Relaxed point defects in AgNaAl2O4 (P-3m1)

Each is one defect in a periodic cell, named by the atoms that it adds and removes. Nearby atoms may have rearranged, and its site needn't be the most stable one. Unless it was free, the lattice is the bulk crystal's, which may come from another functional.

O in place of one Al atom (Ag12Al23Na12O49, charge +1), loosely relaxed in r2SCAN+rVV10:
96
Lattice="8.5956 4.9627 0 0 9.9254 0 0 0 11.3779" pbc="T T T"
Ag 1.404 2.466 0.013
Ag 4.288 2.486 0.009
Ag 2.862 4.951 0.014
Ag 5.726 4.963 0.002
Ag 1.431 7.433 0.009
Ag 5.717 9.924 0.011
O 1.583 2.568 2.023
O 7.037 7.486 2.025
O 8.565 14.725 1.985
O 2.887 4.99 2.107
O 5.761 4.983 2.099
O 1.417 7.434 2.097
O 4.244 7.462 2.074
O 2.855 9.921 2.082
O 5.718 9.91 2.105
O 8.587 9.923 2.073
O 7.146 12.344 2.068
O 4.329 12.412 2.099
Al 2.816 1.666 3.014
Al 1.415 4.089 3.02
Al 5.641 6.668 2.969
Al 1.42 9.106 3.034
Al 8.594 11.553 3.049
Al 7.16 13.96 2.959
Al 4.287 4.13 3.058
Al 2.842 6.616 3.054
Al 4.273 9.111 3.054
Al 7.172 9.087 3.053
Al 5.709 11.558 3.052
O 8.234 6.399 3.43
O 5.75 3.334 4.042
O 1.427 5.801 4.048
O 4.331 5.797 4.047
O 5.726 8.246 4.047
O 7.15 10.77 4.045
O 8.568 13.247 4.032
O 2.87 3.311 4.06
O 7.153 5.774 4.069
O 2.865 8.253 4.051
O 8.572 8.477 4.146
O 1.559 10.643 4.116
O 4.3 10.749 4.053
Na 1.406 2.471 5.635
Na 4.288 2.475 5.685
Na 5.693 4.943 5.729
Na 0.003 5.03 5.738
Na 2.85 4.958 5.685
Na 4.298 7.44 5.69
Na 1.431 7.454 5.686
Na 7.184 7.494 5.695
Na 0.05 9.912 5.694
Na 2.919 9.9 5.724
Na 5.739 9.924 5.688
Na 7.159 12.41 5.689
O 0 1.656 7.321
O 2.865 1.661 7.334
O 1.432 4.14 7.34
O 4.295 4.139 7.336
O 7.167 4.144 7.323
O 0.001 6.63 7.34
O 2.864 6.619 7.329
O 5.737 6.62 7.32
O 1.436 9.1 7.335
O 4.306 9.101 7.333
O 7.165 9.108 7.34
O 5.73 11.586 7.331
Al 1.438 0.837 8.325
Al 0.005 3.311 8.328
Al 2.86 3.311 8.334
Al 5.727 3.312 8.331
Al 1.436 5.796 8.339
Al 4.295 5.795 8.331
Al 7.165 5.798 8.319
Al 0.004 8.275 8.326
Al 2.869 8.274 8.332
Al 5.733 8.278 8.329
Al 4.3 10.758 8.335
Al 7.161 10.759 8.336
O 0 0.01 9.284
O 1.424 2.479 9.301
O 4.297 2.488 9.294
O -0.001 4.969 9.292
O 2.867 4.968 9.295
O 5.735 4.969 9.287
O 4.304 7.446 9.278
O 7.168 7.445 9.284
O 1.435 7.452 9.295
O 2.866 9.929 9.282
O 5.731 9.932 9.293
O 7.162 12.419 9.284
Ag 0.001 4.952 11.375
Ag 4.277 7.448 11.362
Ag 7.109 7.465 11.371
Ag 2.857 9.932 11.374
Ag 7.149 12.386 11.362
Ag 8.587 14.807 11.353

O in place of one Al atom (Ag12Al23Na12O49, charge -1), loosely relaxed in r2SCAN+rVV10:
96
Lattice="8.5956 4.9627 0 0 9.9254 0 0 0 11.3779" pbc="T T T"
Ag 1.451 2.477 0.015
Ag 0.009 4.951 0.03
Ag 2.868 4.955 0.035
Ag 1.441 7.438 0.014
Ag 7.229 7.394 0.029
Ag 5.753 9.897 0.036
Ag 4.302 12.396 0.015
O 8.584 14.49 1.888
O 1.534 2.575 2.047
O 2.878 4.973 2.137
O 5.705 4.961 2.081
O 1.455 7.386 2.105
O 4.291 7.435 2.097
O 5.761 9.841 2.14
O 2.889 9.899 2.071
O 8.574 9.917 2.125
O 7.111 12.295 2.08
O 4.31 12.37 2.118
O 7.127 7.398 2.223
Al 7.177 13.967 2.903
Al 2.76 1.629 3.04
Al 1.398 9.132 3.006
Al 1.387 4.089 3.095
Al 4.266 4.09 3.051
Al 0.007 6.608 3.06
Al 2.828 6.606 3.07
Al 5.591 6.598 3.062
O 8.054 6.573 3.083
Al 4.284 9.095 3.071
Al 5.711 11.538 3.065
Al 7.213 9.137 3.211
O 5.74 3.339 4.035
O 7.115 5.763 3.956
O 2.895 8.236 4.049
O 8.567 13.228 4.038
O 2.872 3.292 4.085
O 1.447 5.841 4.085
O 4.3 5.766 4.086
O 5.728 8.226 4.101
O 1.558 10.625 4.097
O 4.326 10.73 4.064
O 7.132 10.809 4.107
O 0.014 3.625 4.24
Na 1.387 2.458 5.585
Na 0.049 9.953 5.607
Na 2.828 4.946 5.682
Na 5.712 4.954 5.697
Na 4.294 7.443 5.693
Na 1.442 7.494 5.663
Na 7.244 7.495 5.657
Na 2.914 9.909 5.682
Na 5.744 9.927 5.7
Na 4.288 12.395 5.668
Na 7.158 12.443 5.673
Na 0.03 5.095 5.763
O 0.012 1.676 7.292
O 2.875 1.673 7.314
O 4.302 4.149 7.309
O 1.441 4.157 7.341
O 7.171 4.158 7.285
O 2.875 6.63 7.318
O 5.745 6.637 7.292
O 0.013 6.651 7.335
O 1.45 9.112 7.303
O 4.317 9.111 7.321
O 7.176 9.13 7.33
O 5.739 11.595 7.318
Al 1.445 0.849 8.295
Al 0.012 3.328 8.323
Al 2.869 3.324 8.324
Al 5.736 3.325 8.313
Al 1.449 5.811 8.344
Al 4.306 5.804 8.316
Al 7.177 5.815 8.289
Al 0.015 8.295 8.305
Al 2.876 8.289 8.319
Al 5.75 8.293 8.322
Al 4.307 10.77 8.326
Al 7.172 10.774 8.339
O 0.008 0.028 9.226
O 5.748 4.983 9.244
O 1.436 2.489 9.273
O 4.307 2.5 9.271
O 0.01 4.985 9.289
O 2.884 4.981 9.285
O 1.448 7.469 9.275
O 4.319 7.457 9.26
O 7.174 7.457 9.259
O 2.874 9.941 9.26
O 5.738 9.946 9.289
O 7.171 12.439 9.257
Ag 0.021 9.896 11.303
Ag 5.733 4.955 11.352
Ag 4.311 7.438 11.369
Ag 2.878 9.923 11.369
Ag 7.167 12.39 11.366

O in place of one Al atom (Ag12Al23Na12O49, charge -3), loosely relaxed in r2SCAN+rVV10:
96
Lattice="8.5956 4.9627 0 0 9.9254 0 0 0 11.3779" pbc="T T T"
Ag 0.006 0.014 0.013
Ag 1.43 2.485 0.008
Ag 4.293 2.489 0.018
Ag 2.877 4.965 0.036
Ag 5.755 4.978 0.048
Ag 1.446 7.453 0.008
Ag 4.311 7.452 0.013
Ag 5.738 9.934 0.013
Ag 7.169 12.412 0.009
O 6.956 7.659 1.915
O 1.605 2.579 2.014
O 0.017 9.681 2.017
O 0.037 5 2.06
O 2.927 4.971 2.125
O 1.496 7.4 2.079
O 4.286 7.44 2.1
O 2.892 9.901 2.065
O 5.713 9.976 2.09
O 7.156 12.342 2.09
O 4.313 12.403 2.09
O 5.793 4.966 2.157
Al 2.786 1.632 3.042
Al 1.405 4.075 3.049
Al 0.052 6.59 3.047
Al 5.804 6.703 2.968
Al 4.307 9.113 3.05
Al 7.222 9.084 3.041
Al 7.239 13.97 2.973
Al 4.327 4.114 3.086
Al 2.897 6.606 3.065
Al 1.431 9.136 3.05
Al 5.712 11.555 3.062
O 7.287 6.356 3.983
O 0.098 8.153 4.037
O 5.711 8.354 4.049
O 2.868 3.303 4.078
O 0.008 3.587 4.124
O 1.493 5.807 4.058
O 4.336 5.792 4.073
O 2.919 8.235 4.057
O 1.631 10.622 4.121
O 4.311 10.73 4.054
O 7.17 10.795 4.05
O 5.636 13.097 4.064
O 7.055 4.995 4.466
Na 1.311 2.435 5.489
Na 2.821 4.937 5.649
Na 4.35 7.446 5.634
Na 1.477 7.463 5.646
Na 0.164 9.98 5.641
Na 5.773 9.976 5.637
Na 7.165 12.557 5.619
Na 0.006 5.084 5.672
Na 7.204 7.581 5.684
Na 2.951 9.889 5.672
Na 4.242 12.363 5.655
Na 5.536 4.951 5.798
O 0.004 1.669 7.304
O 2.86 1.663 7.314
O 4.267 4.136 7.348
O 1.428 4.151 7.31
O 2.869 6.624 7.311
O 5.72 6.631 7.321
O 1.442 9.105 7.317
O 4.31 9.106 7.31
O 7.159 9.133 7.313
O 5.727 11.602 7.313
O 8.593 11.611 7.312
O 7.153 4.149 7.354
Al 1.433 0.845 8.306
Al 0.004 3.323 8.295
Al 2.851 3.316 8.317
Al 5.727 3.321 8.338
Al 1.428 5.805 8.315
Al 4.287 5.804 8.344
Al 7.164 5.8 8.302
Al 2.865 8.284 8.314
Al 5.731 8.286 8.311
Al 4.297 10.767 8.315
Al 7.159 10.773 8.311
Al 8.591 13.254 8.318
O 7.17 7.456 9.232
O 8.592 9.941 9.248
O 0.007 0.024 9.262
O 1.424 2.494 9.258
O 4.293 2.489 9.27
O 2.851 4.979 9.275
O 5.72 4.982 9.281
O 1.431 7.458 9.258
O 4.293 7.463 9.263
O 2.868 9.936 9.253
O 5.727 9.939 9.257
O 7.161 12.413 9.269
Ag 7.174 7.468 11.324
Ag 0.013 4.973 11.366
Ag 2.868 9.933 11.371

O in place of one Al atom (Ag12Al23Na12O49, charge -2, atomic moments summing to 0.9 μB), loosely relaxed in r2SCAN+rVV10:
96
Lattice="8.5956 4.9627 0 0 9.9254 0 0 0 11.3779" pbc="T T T"
Ag 1.45 2.493 0.01
Ag 4.3 2.491 0.009
Ag 2.875 4.963 0.009
Ag 5.749 4.976 0.008
Ag 1.441 7.449 0.005
Ag 2.874 9.939 0
Ag 5.736 9.934 0.008
O 1.571 2.56 2.026
O 6.937 7.553 1.992
O 8.576 14.636 1.991
O 2.87 4.965 2.105
O 5.755 4.976 2.144
O 1.424 7.39 2.086
O 4.19 7.458 2.061
O 2.844 9.913 2.083
O 5.681 9.943 2.089
O 8.577 9.91 2.083
O 7.122 12.302 2.059
O 4.302 12.407 2.102
Al 5.629 6.71 2.889
Al 7.192 13.922 2.885
Al 0.002 6.558 3.049
Al 2.753 1.636 3.056
Al 1.363 4.045 3.056
Al 4.269 4.117 3.056
Al 2.815 6.6 3.05
Al 7.171 9.034 3.058
Al 1.379 9.135 3.057
Al 4.249 9.126 3.05
Al 5.691 11.544 3.051
O 4.26 5.783 4.036
O 0.022 8.152 4.03
O 5.642 8.349 4.033
O 7.131 10.771 4.049
O 5.703 13.2 4.033
O 2.857 3.304 4.08
O 1.436 5.777 4.056
O 2.865 8.233 4.05
O 8.558 8.46 4.147
O 1.578 10.623 4.144
O 4.289 10.76 4.055
O 7.405 5.153 4.298
O 6.754 6.318 4.286
Na 1.375 2.449 5.563
Na 4.351 7.422 5.635
Na 1.47 7.452 5.646
Na 5.753 9.959 5.647
Na 7.172 12.471 5.635
Na 2.837 4.95 5.651
Na 5.682 4.936 5.712
Na 0.01 5.068 5.682
Na 2.96 9.883 5.682
Na 4.271 12.39 5.65
Na 7.264 7.661 5.777
Na 0.233 9.924 5.778
O 0.041 1.684 7.32
O 2.892 1.672 7.315
O 1.458 4.157 7.315
O 4.32 4.153 7.302
O 7.204 4.16 7.311
O 2.902 6.635 7.3
O 5.768 6.648 7.311
O 0.036 6.652 7.312
O 1.493 9.106 7.338
O 4.344 9.118 7.313
O 7.196 9.155 7.339
O 5.759 11.608 7.301
Al 1.477 0.858 8.33
Al 0.044 3.338 8.33
Al 2.895 3.33 8.311
Al 5.761 3.333 8.309
Al 1.472 5.815 8.317
Al 4.33 5.811 8.31
Al 7.199 5.816 8.302
Al 0.041 8.292 8.321
Al 2.904 8.291 8.318
Al 5.765 8.304 8.323
Al 4.333 10.78 8.318
Al 7.195 10.783 8.317
O 5.763 4.986 9.25
O 4.332 7.465 9.247
O 7.195 12.433 9.245
O 0.036 0.028 9.253
O 1.469 2.507 9.27
O 4.333 2.508 9.258
O 0.039 4.997 9.263
O 2.903 4.987 9.259
O 1.472 7.461 9.267
O 7.201 7.469 9.254
O 2.909 9.949 9.265
O 5.76 9.96 9.269
Ag 7.172 12.403 11.348
Ag 0.013 4.966 11.376
Ag 4.297 7.457 11.351
Ag 7.175 7.458 11.364
Ag 0.016 9.931 11.362

Na in place of one O atom (Ag12Al24Na13O47, charge +1), loosely relaxed in r2SCAN+rVV10:
96
Lattice="8.5956 4.9627 0 0 9.9254 0 0 0 11.3779" pbc="T T T"
Ag 4.253 2.456 0.011
Ag 2.968 4.939 0.012
Ag 5.846 4.937 0.006
Ag 0.002 5 0.002
Ag 4.345 7.416 0.01
Ag 2.752 9.908 0.006
Ag 5.626 9.898 0.013
Na 8.594 13.537 1.252
O 1.452 2.512 2.126
O 0.001 4.969 2.121
O 2.865 4.956 2.13
O 4.3 7.431 2.131
O 7.145 7.476 2.127
O 5.73 9.919 2.128
O 4.296 12.394 2.131
O 5.709 4.92 2.16
O 1.484 7.429 2.158
O 2.888 9.884 2.16
O 7.113 12.392 2.158
Al 0 1.745 3.034
Al 5.727 6.611 3.045
Al 2.869 11.574 3.045
Al 1.437 4.141 3.077
Al 4.255 4.117 3.084
Al 0 6.567 3.097
Al 2.895 6.58 3.088
Al 4.34 9.08 3.083
Al 7.159 9.104 3.077
Al 5.701 11.542 3.088
Al 6.983 4.08 3.23
Al 1.613 9.042 3.23
O 7.218 5.753 3.986
O 0.001 8.35 3.96
O 1.378 10.716 3.986
O 0.001 3.317 4.075
O 2.854 3.293 4.085
O 1.429 5.789 4.093
O 4.308 5.773 4.088
O 5.742 8.257 4.085
O 4.288 10.736 4.087
O 7.167 10.751 4.092
O 2.92 8.232 4.153
O 5.676 13.194 4.153
Na 0 0.012 5.698
Na 1.436 2.484 5.696
Na 4.278 2.47 5.732
Na 0 4.94 5.717
Na 2.866 4.955 5.717
Na 5.691 4.976 5.736
Na 1.446 7.407 5.734
Na 4.318 7.433 5.732
Na 7.16 7.447 5.696
Na 2.905 9.938 5.736
Na 5.729 9.917 5.718
Na 7.15 12.369 5.734
O 0 1.683 7.269
O 2.864 1.653 7.314
O 1.436 4.141 7.319
O 4.287 4.126 7.326
O 7.141 4.123 7.254
O 0 6.603 7.29
O 2.885 6.6 7.316
O 5.732 6.616 7.314
O 1.455 9.086 7.254
O 4.309 9.089 7.327
O 7.159 9.104 7.319
O 5.71 11.562 7.318
Al 0 3.308 8.316
Al 2.861 3.305 8.33
Al 5.725 3.306 8.307
Al 1.436 5.784 8.312
Al 4.302 5.782 8.337
Al 7.164 5.785 8.285
Al 0 8.274 8.278
Al 2.871 8.268 8.306
Al 5.734 8.267 8.33
Al 1.431 10.748 8.285
Al 4.293 10.745 8.338
Al 7.16 10.747 8.313
O 0 9.919 9.134
O 1.431 7.443 9.214
O 7.165 12.405 9.214
O 1.428 2.483 9.258
O 0 4.971 9.275
O 2.867 4.961 9.287
O 5.741 4.953 9.257
O 4.301 7.437 9.284
O 7.167 7.445 9.258
O 2.853 9.916 9.257
O 5.727 9.923 9.29
O 4.294 12.4 9.285
Ag -0.001 0.475 11.217
Ag 1.619 7.3 11.286
Ag 6.979 12.258 11.285
Ag 1.478 2.609 11.374
Ag 7.124 7.575 11.374

Na in place of one O atom (Ag12Al24Na13O47, charge +3), loosely relaxed in r2SCAN+rVV10:
96
Lattice="8.5956 4.9627 0 0 9.9254 0 0 0 11.3779" pbc="T T T"
Ag 1.535 2.671 0.031
Ag 7.045 7.659 0.029
Na 0.014 8.928 1.28
O 1.395 2.47 2.128
O 5.793 4.926 2.123
O 0.002 4.972 2.103
O 2.869 4.962 2.098
O 4.307 7.44 2.107
O 7.202 7.435 2.132
O 1.451 7.494 2.121
O 2.802 9.887 2.124
O 5.729 9.925 2.097
O 4.291 12.401 2.102
O 7.152 12.46 2.114
Al 0.003 6.597 3.044
Al 5.736 6.616 3.031
Al 2.862 11.576 3.03
Al 4.251 4.117 3.057
Al 1.439 4.172 3.065
Al 2.904 6.585 3.057
Al 4.347 9.079 3.059
Al 7.16 9.134 3.065
Al 5.695 11.547 3.056
Al 0 1.844 3.208
Al 6.957 4.053 3.29
Al 1.642 9.014 3.295
O 0.001 8.387 3.931
O 1.35 0.784 3.978
O 2.834 3.292 4.049
O 7.246 5.747 3.978
O 1.44 5.822 4.048
O 4.334 5.758 4.042
O 4.264 10.722 4.041
O 7.159 10.788 4.045
O 0.003 3.382 4.123
O 2.954 8.216 4.148
O 5.765 8.258 4.052
O 5.645 13.177 4.142
Na 1.453 2.493 5.738
Na 2.867 4.938 5.717
Na 0.001 4.958 5.734
Na 1.464 7.371 5.746
Na 4.334 7.408 5.737
Na 7.147 7.456 5.738
Na 0.001 9.917 5.732
Na 5.73 9.904 5.716
Na 7.133 12.334 5.745
Na 4.264 12.371 5.737
Na 5.67 4.948 5.751
Na 2.928 9.913 5.753
O 0.002 1.656 7.291
O 1.438 4.108 7.345
O 4.288 4.101 7.344
O 2.884 6.57 7.329
O 5.736 6.588 7.326
O 1.465 9.049 7.251
O 4.31 9.065 7.342
O 7.158 9.073 7.343
O 5.712 11.535 7.332
O 8.595 11.538 7.303
O 2.861 11.553 7.331
O 7.133 14.011 7.253
Al -0.001 3.286 8.337
Al 2.864 3.278 8.349
Al 7.155 5.747 8.262
Al 1.44 5.753 8.331
Al 4.3 5.754 8.347
Al 0.002 8.213 8.265
Al 2.873 8.234 8.315
Al 5.732 8.24 8.347
Al 1.443 10.708 8.265
Al 4.297 10.716 8.348
Al 7.156 10.715 8.332
Al 5.724 13.198 8.316
O 0.002 9.844 9.102
O 1.431 7.415 9.238
O 7.166 12.379 9.243
O 1.421 2.437 9.304
O 0 4.944 9.292
O 2.871 4.932 9.304
O 5.757 4.927 9.278
O 4.302 7.409 9.292
O 7.174 7.399 9.296
O 2.84 9.888 9.277
O 5.726 9.895 9.305
O 4.294 12.372 9.297
Ag 8.557 5.628 10.981
Ag 1.52 7.354 11.305
Ag 7.083 12.33 11.307
Ag 4.294 2.487 11.373
Ag 0.001 5.001 11.372
Ag 2.954 4.98 11.375
Ag 5.816 4.957 11.372
Ag 4.295 7.449 11.374
Ag 2.76 9.924 11.37
Ag 5.632 9.96 11.375

Na in place of one O atom (Ag12Al24Na13O47, charge +2, atomic moments summing to 0.6 μB), loosely relaxed in r2SCAN+rVV10:
96
Lattice="8.5956 4.9627 0 0 9.9254 0 0 0 11.3779" pbc="T T T"
Ag 4.274 2.472 0.001
Ag 1.5 2.631 0.01
Ag 2.962 4.957 0.003
Ag 4.321 7.433 0.001
Ag 7.102 7.592 0.008
Ag 5.632 9.926 0.004
Na 0.003 8.749 1.274
O 1.427 2.492 2.126
O 5.751 4.923 2.142
O 0.001 4.97 2.112
O 2.866 4.959 2.117
O 4.302 7.435 2.118
O 1.466 7.462 2.138
O 7.171 7.455 2.127
O 2.845 9.886 2.143
O 5.731 9.921 2.115
O 4.294 12.398 2.116
O 7.133 12.425 2.136
Al 5.731 6.616 3.039
Al 2.866 11.578 3.038
Al 0.001 1.806 3.126
Al 4.255 4.117 3.071
Al 1.437 4.152 3.071
Al 0.001 6.58 3.071
Al 2.898 6.584 3.073
Al 4.341 9.079 3.071
Al 7.16 9.114 3.07
Al 5.699 11.546 3.072
Al 6.962 4.063 3.267
Al 1.635 9.025 3.27
O 0 8.372 3.938
O 1.361 0.786 3.98
O 7.235 5.749 3.979
O 2.846 3.295 4.069
O 0.002 3.35 4.106
O 1.435 5.803 4.069
O 4.321 5.766 4.064
O 5.751 8.26 4.07
O 4.276 10.729 4.064
O 7.162 10.767 4.067
O 2.94 8.221 4.156
O 5.658 13.182 4.154
Na 0 0.001 5.717
Na 1.443 2.486 5.717
Na 0 4.952 5.726
Na 2.867 4.95 5.717
Na 5.68 4.96 5.744
Na 1.451 7.389 5.74
Na 4.327 7.42 5.736
Na 7.153 7.449 5.717
Na 2.916 9.925 5.745
Na 5.729 9.914 5.717
Na 4.269 12.383 5.736
Na 7.144 12.351 5.74
O 0 1.671 7.275
O 1.437 4.128 7.33
O 4.286 4.115 7.335
O -0.001 6.596 7.299
O 2.883 6.588 7.323
O 5.735 6.601 7.32
O 1.46 9.069 7.251
O 4.309 9.079 7.335
O 7.158 9.091 7.33
O 2.861 11.565 7.321
O 5.712 11.551 7.325
O 7.136 14.031 7.251
Al 0 3.297 8.326
Al 2.862 3.292 8.339
Al 1.437 5.77 8.322
Al 4.3 5.771 8.342
Al 7.16 5.769 8.274
Al 0 8.25 8.273
Al 2.87 8.254 8.311
Al 5.733 8.254 8.339
Al 1.435 10.732 8.275
Al 4.295 10.733 8.343
Al 7.159 10.733 8.323
Al 5.725 13.217 8.312
O -0.001 9.89 9.117
O 1.429 7.432 9.227
O 7.166 12.394 9.229
O 1.424 2.461 9.276
O 2.868 4.949 9.293
O 5.748 4.942 9.266
O 0 4.958 9.282
O 4.3 7.426 9.287
O 7.171 7.423 9.272
O 2.846 9.905 9.266
O 5.727 9.91 9.296
O 4.295 12.388 9.29
Ag 8.583 5.497 11.098
Ag 1.56 7.329 11.296
Ag 7.04 12.293 11.297
Ag 5.826 4.947 11.377
Ag 0.002 4.995 11.374
Ag 2.764 9.918 11.376

Na in place of one Al atom (Ag12Al23Na13O48, charge -2), loosely relaxed in r2SCAN+rVV10:
96
Lattice="8.5956 4.9627 0 0 9.9254 0 0 0 11.3779" pbc="T T T"
Ag 0.001 4.961 0.002
Ag 2.864 4.964 0.027
Ag 5.731 4.963 0.002
Ag 1.433 7.446 0.027
Ag 4.298 7.443 0.027
Ag 2.864 9.926 0.002
Ag 5.732 9.924 0.027
Ag 4.296 12.404 0.027
Ag 7.161 12.405 0.027
O 1.659 2.611 2.01
O 6.937 7.574 2.01
O -0.001 9.664 2.009
O 5.701 4.944 2.088
O 0 4.996 2.088
O 2.877 4.99 2.125
O 1.452 7.419 2.125
O 4.268 7.439 2.125
O 2.895 9.907 2.087
O 5.72 9.953 2.124
O 4.328 12.402 2.125
O 7.144 12.382 2.127
Na 0 1.653 2.94
Al 1.416 4.128 3.06
Al 4.288 4.13 3.068
Al 7.161 4.153 3.06
Al 0.001 6.626 3.069
Al 2.865 6.616 3.078
Al 5.745 6.605 3.06
Al 1.434 9.115 3.059
Al 4.307 9.093 3.067
Al 7.179 9.091 3.06
Al 2.852 11.568 3.06
Al 5.729 11.579 3.078
O 2.875 3.314 4.09
O 0 3.504 4.113
O 6.993 5.691 4.114
O 1.441 5.82 4.081
O 4.268 5.78 4.081
O 2.888 8.25 4.079
O 0 8.258 4.09
O 5.72 8.276 4.09
O 1.603 10.653 4.112
O 4.327 10.743 4.081
O 7.155 10.783 4.08
O 5.708 13.211 4.08
Na 0 0.045 5.593
Na 1.393 2.458 5.593
Na 7.202 7.421 5.594
Na 5.681 4.933 5.691
Na 0 5.02 5.69
Na 2.843 4.955 5.677
Na 4.315 7.427 5.676
Na 1.438 7.467 5.677
Na 2.915 9.896 5.691
Na 5.753 9.918 5.677
Na 4.28 12.39 5.676
Na 7.157 12.429 5.677
O 0 1.653 7.295
O 1.431 4.137 7.315
O 4.29 4.131 7.325
O 7.161 4.136 7.315
O 0 6.625 7.324
O 2.865 6.617 7.32
O 5.728 6.615 7.314
O 1.433 9.098 7.315
O 4.305 9.093 7.325
O 7.163 9.1 7.315
O 2.866 11.578 7.314
O 5.729 11.579 7.319
Al 1.431 0.829 8.302
Al -0.001 3.305 8.302
Al 2.859 3.305 8.318
Al 1.434 5.791 8.326
Al 4.296 5.79 8.326
Al 7.165 5.792 8.302
Al -0.001 8.277 8.319
Al 2.865 8.27 8.326
Al 5.736 8.267 8.319
Al 4.298 10.753 8.326
Al 7.161 10.754 8.326
Al 5.73 13.232 8.326
O -0.001 0.009 9.254
O 1.424 2.477 9.256
O 4.295 2.481 9.273
O -0.001 4.961 9.261
O 2.863 4.961 9.273
O 5.731 4.963 9.262
O 1.431 7.446 9.274
O 4.299 7.444 9.273
O 7.17 7.44 9.257
O 2.864 9.926 9.263
O 5.731 9.924 9.273
O 7.163 12.409 9.274
Ag 1.437 2.484 11.365
Ag 7.161 7.445 11.366
Ag 0 9.921 11.365

Na in place of one Al atom (Ag12Al23Na13O48, charge -1, atomic moments summing to 1 μB), loosely relaxed in r2SCAN+rVV10:
96
Lattice="8.5956 4.9627 0 0 9.9254 0 0 0 11.3779" pbc="T T T"
Ag 2.864 4.962 0.026
Ag 5.73 4.964 0.003
Ag 1.434 7.44 0.025
Ag 4.296 7.442 0.024
Ag 2.867 9.924 0.002
Ag 5.73 9.929 0.024
Ag 8.594 9.925 0.004
Ag 4.3 12.407 0.025
Ag 7.162 12.408 0.025
O 1.651 2.607 1.991
O 6.942 7.57 1.993
O -0.001 9.67 1.993
O 5.703 4.946 2.072
O 0.001 4.993 2.075
O 2.875 4.989 2.106
O 1.451 7.42 2.109
O 4.269 7.438 2.109
O 2.893 9.909 2.076
O 5.72 9.953 2.111
O 4.326 12.401 2.108
O 7.144 12.383 2.106
Na 8.594 6.616 2.935
Al 1.418 4.129 3.055
Al 4.287 4.128 3.06
Al 7.16 4.149 3.055
Al -0.001 6.629 3.06
Al 2.866 6.618 3.069
Al 5.741 6.607 3.055
Al 1.437 9.113 3.055
Al 4.308 9.091 3.059
Al 7.176 9.092 3.055
Al 2.852 11.567 3.056
Al 5.731 11.578 3.069
O 2.873 3.312 4.075
O 0 3.507 4.1
O 6.99 5.688 4.099
O 1.44 5.819 4.063
O 4.268 5.778 4.064
O 2.888 8.25 4.067
O 0 8.263 4.075
O 5.722 8.275 4.077
O 1.603 10.653 4.101
O 4.328 10.744 4.064
O 7.157 10.783 4.065
O 5.707 13.212 4.064
Na 0 0.046 5.595
Na 1.392 2.457 5.595
Na 7.204 7.42 5.594
Na 5.681 4.935 5.693
Na 0 5.02 5.693
Na 2.842 4.957 5.677
Na 4.315 7.426 5.677
Na 1.438 7.466 5.677
Na 2.914 9.898 5.692
Na 5.753 9.919 5.677
Na 4.281 12.389 5.678
Na 7.156 12.429 5.677
O 0 1.655 7.314
O 2.866 1.656 7.328
O 1.434 4.135 7.327
O 4.29 4.132 7.337
O 2.864 6.615 7.336
O 5.731 6.617 7.327
O 1.432 9.096 7.325
O 4.305 9.093 7.333
O 7.162 9.098 7.325
O 5.731 11.581 7.336
O 8.594 11.588 7.336
O 7.163 14.059 7.328
Al 0 3.31 8.309
Al 2.861 3.306 8.326
Al 5.73 3.31 8.334
Al 1.43 5.789 8.334
Al 4.299 5.79 8.334
Al 7.163 5.789 8.309
Al 0.001 8.277 8.326
Al 2.866 8.273 8.333
Al 5.734 8.27 8.325
Al 1.433 10.751 8.308
Al 4.297 10.75 8.333
Al 7.163 10.75 8.334
O 0 0.012 9.276
O 1.423 2.475 9.274
O 4.296 2.481 9.289
O 0 4.96 9.285
O 2.863 4.962 9.291
O 5.733 4.965 9.285
O 1.432 7.445 9.287
O 4.299 7.443 9.286
O 7.173 7.438 9.272
O 2.862 9.927 9.28
O 5.732 9.925 9.287
O 7.163 12.408 9.289
Ag 1.448 2.488 11.366
Ag 7.148 7.455 11.365
Ag 0.002 9.908 11.366
